Relaxed crystal structures

LiRh6As4 (P-6m2), relaxed in r2SCAN:
{"group": "P-6m2", "cell": {"a": 7.244, "c": 3.642}, "sites": [["Li", "1a", 0, 0, 0], ["Rh", "3j", 0.536, 0.464, 0], ["Rh", "3k", 0.1977, 0.8023, 0.5], ["As", "1c", "1/3", "2/3", 0], ["As", "3k", 0.8162, 0.1838, 0.5]]}

LiLa2Rh2 (P4/mbm), relaxed in r2SCAN:
{"group": "P4/mbm", "cell": {"a": 7.729, "c": 3.851}, "sites": [["Li", "2a", 0, 0, 0], ["Rh", "4g", 0.3639, 0.8639, 0], ["La", "4h", 0.1666, 0.6666, 0.5]]}

LiLa2Rh2 (Immm), relaxed in r2SCAN:
{"group": "Immm", "cell": {"a": 8.411, "b": 6.038, "c": 4.277}, "sites": [["Li", "2a", 0, 0, 0], ["La", "4f", 0.2004, 0.5, 0], ["Rh", "4h", 0, 0.256, 0.5]]}

Li2Sr3Rh7 (R-3m), relaxed in r2SCAN:
{"group": "R-3m", "cell": {"a": 5.371, "c": 26.041}, "sites": [["Sr", "3a", 0, 0, 0], ["Sr", "6c", 0, 0, 0.1406], ["Rh", "3b", 0, 0, 0.5], ["Li", "6c", 0, 0, 0.3365], ["Rh", "18h", 0.5028, 0.4972, 0.0829]]}

Li2Ca3Rh7 (R-3m), relaxed in r2SCAN:
{"group": "R-3m", "cell": {"a": 5.275, "c": 25.353}, "sites": [["Ca", "3a", 0, 0, 0], ["Ca", "6c", 0, 0, 0.1406], ["Rh", "3b", 0, 0, 0.5], ["Li", "6c", 0, 0, 0.3362], ["Rh", "18h", 0.5032, 0.4968, 0.0836]]}

Li2La3Rh7 (R-3m), relaxed in r2SCAN:
{"group": "R-3m", "cell": {"a": 5.393, "c": 25.342}, "sites": [["La", "3a", 0, 0, 0], ["La", "6c", 0, 0, 0.1392], ["Rh", "3b", 0, 0, 0.5], ["Li", "6c", 0, 0, 0.3364], ["Rh", "18h", 0.5023, 0.4977, 0.0822]]}

Li2Ac3Rh7 (R-3m), relaxed in r2SCAN:
{"group": "R-3m", "cell": {"a": 5.476, "c": 25.823}, "sites": [["Ac", "3a", 0, 0, 0], ["Ac", "6c", 0, 0, 0.139], ["Rh", "3b", 0, 0, 0.5], ["Li", "6c", 0, 0, 0.3367], ["Rh", "18h", 0.5022, 0.4978, 0.082]]}

LiLa2Rh3 (R-3m), relaxed in r2SCAN:
{"group": "R-3m", "cell": {"a": 5.652, "c": 12.036}, "sites": [["Li", "3a", 0, 0, 0], ["La", "6c", 0, 0, 0.3676], ["Rh", "9d", 0.5, 0, 0.5]]}

LiAc2Rh3 (R-3m), relaxed in r2SCAN:
{"group": "R-3m", "cell": {"a": 5.755, "c": 12.531}, "sites": [["Li", "3a", 0, 0, 0], ["Ac", "6c", 0, 0, 0.3686], ["Rh", "9d", 0.5, 0, 0.5]]}

Ac (Fm-3m), no spin, relaxed in r2SCAN:
{"group": "Fm-3m", "cell": {"a": 5.698}, "sites": [["Ac", "4a", 0, 0, 0]]}

LiY2Rh3 (R-3m), relaxed in r2SCAN:
{"group": "R-3m", "cell": {"a": 5.492, "c": 11.927}, "sites": [["Li", "3a", 0, 0, 0], ["Y", "6c", 0, 0, 0.3712], ["Rh", "9d", 0.5, 0, 0.5]]}

LiBaRh4 (P-6m2), relaxed in r2SCAN:
{"group": "P-6m2", "cell": {"a": 5.364, "c": 4.266}, "sites": [["Ba", "1a", 0, 0, 0], ["Li", "1c", "1/3", "2/3", 0], ["Rh", "1e", "2/3", "1/3", 0], ["Rh", "3k", 0.4998, 0.5002, 0.5]]}

Li2AcRh3 (P6/mmm), relaxed in r2SCAN:
{"group": "P6/mmm", "cell": {"a": 5.36, "c": 4.105}, "sites": [["Ac", "1a", 0, 0, 0], ["Li", "2c", "1/3", "2/3", 0], ["Rh", "3g", 0.5, 0, 0.5]]}

Li2Ac3Rh7 (P63/mmc), relaxed in r2SCAN:
{"group": "P6_3/mmc", "cell": {"a": 5.477, "c": 17.198}, "sites": [["Ac", "2c", "1/3", "2/3", 0.25], ["Ac", "4f", "1/3", "2/3", 0.0413], ["Rh", "2a", 0, 0, 0], ["Li", "2b", 0, 0, 0.25], ["Li", "2d", "1/3", "2/3", 0.75], ["Rh", "12k", 0.8321, 0.6642, 0.1275]]}

Li2Ac3Rh7 (R3m), relaxed in r2SCAN:
{"group": "R3m", "cell": {"a": 5.448, "c": 26.267}, "sites": [["Ac", "3a", 0, 0, 0], ["Ac", "3a", 0, 0, 0.1357], ["Ac", "3a", 0, 0, 0.863], ["Li", "3a", 0, 0, 0.5047], ["Li", "3a", 0, 0, 0.3348], ["Rh", "3a", 0, 0, 0.6674], ["Rh", "9b", 0.4982, 0.5018, 0.0815], ["Rh", "9b", 0.498, 0.502, 0.9204]]}

LiAcRh4 (P-6m2), relaxed in r2SCAN:
{"group": "P-6m2", "cell": {"a": 5.338, "c": 4.248}, "sites": [["Ac", "1a", 0, 0, 0], ["Li", "1c", "1/3", "2/3", 0], ["Rh", "1e", "2/3", "1/3", 0], ["Rh", "3k", 0.4989, 0.5011, 0.5]]}

Li2Ac3Rh7 (Cm), relaxed in r2SCAN:
{"group": "Cm", "cell": {"a": 9.225, "b": 5.462, "c": 9.471, "beta": 108.9}, "sites": [["Ac", "2a", 0, 0, 0], ["Ac", "2a", 0.1331, 0, 0.4227], ["Ac", "2a", 0.8621, 0, 0.5951], ["Rh", "2a", 0.5015, 0, 0.5152], ["Li", "2a", 0.3327, 0, 0.0173], ["Rh", "2a", 0.6781, 0, 1.0166], ["Li", "2a", 0.5764, 0, 0.2481], ["Rh", "4b", 0.3284, 0.2473, 0.2569], ["Rh", "2a", 0.4219, 0, 0.7736], ["Rh", "4b", 0.6727, 0.2527, 0.7712]]}
